Relaxed crystal structures

K2AsO2(N3) (Ama2), relaxed in r2SCAN+rVV10:
{"group": "Ama2", "cell": {"a": 5.472, "b": 13.087, "c": 7.55}, "sites": [["K", "4b", 0.25, 0.841, 0.7805], ["K", "4b", 0.25, 0.8224, 0.3], ["As", "4b", 0.25, 0.0549, 0.0875], ["O", "4a", 0, 0, -0.0483], ["O", "4b", 0.25, 0.1774, 0.0209], ["N", "4b", 0.25, -0.0139, 0.529], ["N", "4b", 0.25, 0.0747, 0.5279], ["N", "4b", 0.25, 0.1655, 0.5229]]}

K5As2O4(N3)3 (Cm), relaxed in r2SCAN+rVV10:
{"group": "Cm", "cell": {"a": 19.334, "b": 5.193, "c": 7.716, "beta": 115.04}, "sites": [["K", "2a", 0.6154, 0, 0.2115], ["K", "2a", 1.0202, 0, 0.6733], ["K", "2a", 0.3906, 0, 0.2775], ["K", "2a", 0.7779, 0, 0.8966], ["K", "2a", 0.1897, 0, 0.5294], ["As", "2a", 0.9655, 0, 0.0895], ["As", "2a", 0.4239, 0, 0.8206], ["O", "4b", -0.0093, 0.2491, -0.0382], ["O", "2a", 0.041, 0, 0.3037], ["O", "2a", 0.4431, 0, 0.6283], ["N", "2a", 0.623, 0, 0.573], ["N", "2a", 0.6228, 0, 0.726], ["N", "2a", 0.6256, 0, 0.8803], ["N", "2a", 0.236, 0, 0.9332], ["N", "2a", 0.218, 0, 0.0622], ["N", "2a", 0.2016, 0, 0.1912], ["N", "2a", 0.8359, 0, 0.3129], ["N", "2a", 0.8103, 0, 0.4268], ["N", "2a", 0.7845, 0, 0.54]]}

K5As2O4(N3)3 (Cm), relaxed in LDA:
{"group": "Cm", "cell": {"a": 19.987, "b": 5.215, "c": 7.5, "beta": 123.75}, "sites": [["K", "2a", 0.6154, 0, 0.2115], ["K", "2a", 0.9933, 0, 0.7872], ["K", "2a", 0.4014, 0, 0.3964], ["K", "2a", 0.7602, 0, 0.9694], ["K", "2a", 0.1612, 0, 0.5648], ["As", "2a", 0.9472, 0, 0.1988], ["As", "2a", 0.4079, 0, 0.9418], ["O", "4b", -0.0166, 0.249, 0.1034], ["O", "2a", 0.0139, 0, 0.4662], ["O", "2a", 0.4145, 0, 0.7301], ["N", "2a", 0.621, 0, 0.5735], ["N", "2a", 0.5986, 0, 0.6887], ["N", "2a", 0.5793, 0, 0.8104], ["N", "2a", 0.2296, 0, 1.0165], ["N", "2a", 0.1974, 0, 0.1084], ["N", "2a", 0.1651, 0, 0.1992], ["N", "2a", 0.8229, 0, 0.3991], ["N", "2a", 0.8057, 0, 0.5259], ["N", "2a", 0.7889, 0, 0.6528]]}

K5As2O4(N3)3 (P1), relaxed in r2SCAN+rVV10:
{"group": "P1", "cell": {"a": 9.022, "b": 5.307, "c": 7.664, "alpha": 88.9, "beta": 76.76, "gamma": 75.45}, "sites": [["K", "1a", 0.2308, 0.3846, 0.9807], ["K", "1a", 0.9862, 0.9944, 0.8054], ["K", "1a", 0.8087, 0.5774, 0.6015], ["K", "1a", 0.5196, 0.2445, 0.4481], ["K", "1a", 0.3157, 0.8584, 0.2431], ["As", "1a", 0.8924, 0.0298, 0.308], ["As", "1a", 0.8212, 0.5626, 0.1315], ["O", "1a", 0.9658, 0.2466, 0.1413], ["O", "1a", 0.9661, 0.7492, 0.1499], ["O", "1a", 0.0196, 0.9771, 0.4424], ["O", "1a", 0.8381, 0.5688, 0.9107], ["N", "1a", 0.2382, 0.3908, 0.336], ["N", "1a", 0.1962, 0.4025, 0.4932], ["N", "1a", 0.1594, 0.4114, 0.6507], ["N", "1a", 0.4548, 0.7687, 0.5594], ["N", "1a", 0.3918, 0.8053, 0.7128], ["N", "1a", 0.3286, 0.842, 0.8653], ["N", "1a", 0.645, 0.1597, 0.7565], ["N", "1a", 0.6044, 0.1609, 0.9143], ["N", "1a", 0.5638, 0.1623, 0.0713]]}

K5As2O4(N3)3 (P1), relaxed in LDA:
{"group": "P1", "cell": {"a": 8.183, "b": 5.422, "c": 8.839, "alpha": 69.1, "beta": 77.38, "gamma": 72.28}, "sites": [["K", "1a", 0.2719, 0.292, 0.1633], ["K", "1a", 0.7491, 0.1539, 0.968], ["K", "1a", 0.5996, 0.5812, 0.2363], ["K", "1a", 0.1285, 0.7047, 0.4165], ["K", "1a", 0.5834, 0.8975, 0.7192], ["As", "1a", 0.205, 0.9513, 0.9472], ["As", "1a", 0.9891, 0.5943, 0.8741], ["O", "1a", 0.0493, 0.2355, 0.0061], ["O", "1a", 0.0478, 0.743, 0.0055], ["O", "1a", 0.3048, 0.8025, 0.1193], ["O", "1a", 0.7753, 0.6458, 0.9454], ["N", "1a", 0.5784, 0.0749, 0.2733], ["N", "1a", 0.6837, -0.0574, 0.3625], ["N", "1a", 0.7866, 0.8082, 0.4509], ["N", "1a", 1.0656, 0.2172, 0.4462], ["N", "1a", 0.952, 0.1961, 0.5536], ["N", "1a", 0.8396, 0.1722, 0.6609], ["N", "1a", 0.4298, 0.4879, 0.5553], ["N", "1a", 0.4322, 0.4565, 0.6931], ["N", "1a", 0.4362, 0.4195, 0.832]]}

K5As2O4(N3)3 (P1), relaxed in LDA:
{"group": "P1", "cell": {"a": 6.835, "b": 5.474, "c": 10.444, "alpha": 66.6, "beta": 67.24, "gamma": 71.1}, "sites": [["K", "1a", 0.2685, 0.292, 0.1634], ["K", "1a", 0.8791, 0.2398, 0.8329], ["K", "1a", 0.7673, 0.6355, 0.1046], ["K", "1a", 0.2139, 0.6674, 0.3918], ["K", "1a", 0.7444, 1.0067, 0.5961], ["As", "1a", 0.3589, 0.9446, 0.9338], ["As", "1a", 1.2034, 0.6089, 0.8064], ["O", "1a", 0.167, 0.2683, -0.0552], ["O", "1a", 0.1676, 0.7557, -0.0502], ["O", "1a", 0.3653, 0.8068, 0.1093], ["O", "1a", 0.9444, 0.7268, 0.8001], ["N", "1a", 0.6964, 0.1352, 0.132], ["N", "1a", 0.7903, 1.0889, 0.2152], ["N", "1a", 0.8843, 1.0544, 0.2956], ["N", "1a", 0.1903, 0.1065, 0.4544], ["N", "1a", 0.2431, 0.1288, 0.5427], ["N", "1a", 0.292, 0.1589, 0.6308], ["N", "1a", 0.6262, 0.5848, 0.3996], ["N", "1a", 0.7055, 0.5574, 0.4866], ["N", "1a", 0.7869, 0.5198, 0.5757]]}

K5As2O4(N3)3 (P1), relaxed in r2SCAN+rVV10:
{"group": "P1", "cell": {"a": 6.949, "b": 5.551, "c": 10.656, "alpha": 67.1, "beta": 68.26, "gamma": 71.17}, "sites": [["K", "1a", 0.2685, 0.292, 0.1634], ["K", "1a", 0.881, 0.2378, 0.8284], ["K", "1a", 0.7724, 0.6372, 0.0994], ["K", "1a", 0.2178, 0.6618, 0.3886], ["K", "1a", 0.7447, 0.0035, 0.5945], ["As", "1a", 0.359, 0.9409, 0.9351], ["As", "1a", 0.208, 0.6002, 0.8088], ["O", "1a", 0.1722, 0.2643, 0.9429], ["O", "1a", 0.172, 0.7558, 0.9464], ["O", "1a", 0.3651, 0.8068, 0.1064], ["O", "1a", 0.9559, 0.7178, 0.7976], ["N", "1a", 0.6986, 0.1388, 0.1279], ["N", "1a", 0.7933, 0.0904, 0.2097], ["N", "1a", 0.8875, 0.0529, 0.2889], ["N", "1a", 0.1956, 0.0989, 0.4535], ["N", "1a", 0.246, 0.1254, 0.5404], ["N", "1a", 0.2928, 0.1612, 0.6261], ["N", "1a", 0.6345, 0.58, 0.3939], ["N", "1a", 0.7108, 0.5543, 0.4807], ["N", "1a", 0.7894, 0.5186, 0.5694]]}

KAs(N3) (P-42m), relaxed in r2SCAN+rVV10:
{"group": "P-42m", "cell": {"a": 5.931, "c": 11.834}, "sites": [["K", "4n", 0.2459, 0.2459, 0.1344], ["As", "4n", 0.1476, 0.1476, 0.4306], ["N", "4n", 0.2338, 0.2338, 0.9053], ["N", "4n", 0.2773, 0.2773, 0.8086], ["N", "4n", 0.322, 0.322, 0.7155]]}

K5As2O4(N3)3 (P1), relaxed in r2SCAN+rVV10:
{"group": "P1", "cell": {"a": 8.654, "b": 5.479, "c": 8.227, "alpha": 71.92, "beta": 81.03, "gamma": 73.07}, "sites": [["K", "1a", 0.2719, 0.292, 0.1633], ["K", "1a", 0.7737, 0.1276, 0.9646], ["K", "1a", 0.6002, 0.6136, 0.2211], ["K", "1a", 0.1346, 0.7273, 0.4036], ["K", "1a", 0.5906, 0.8876, 0.6813], ["As", "1a", 0.21, 0.9419, 0.915], ["As", "1a", 0.9935, 0.5774, 0.8428], ["O", "1a", 0.0635, 0.2293, -0.0263], ["O", "1a", 0.0642, 0.7337, -0.0248], ["O", "1a", 0.308, 0.8102, 0.0982], ["O", "1a", 0.7971, 0.6306, 0.9227], ["N", "1a", 0.5663, 0.1181, 0.2872], ["N", "1a", 0.6948, 0.9784, 0.3299], ["N", "1a", 0.8196, 0.8325, 0.3709], ["N", "1a", 0.0617, 0.2335, 0.4577], ["N", "1a", 0.9348, 0.2322, 0.5338], ["N", "1a", 0.8082, 0.2304, 0.61], ["N", "1a", 0.4279, 0.5759, 0.5488], ["N", "1a", 0.4414, 0.4587, 0.6942], ["N", "1a", 0.4571, 0.3424, 0.84]]}
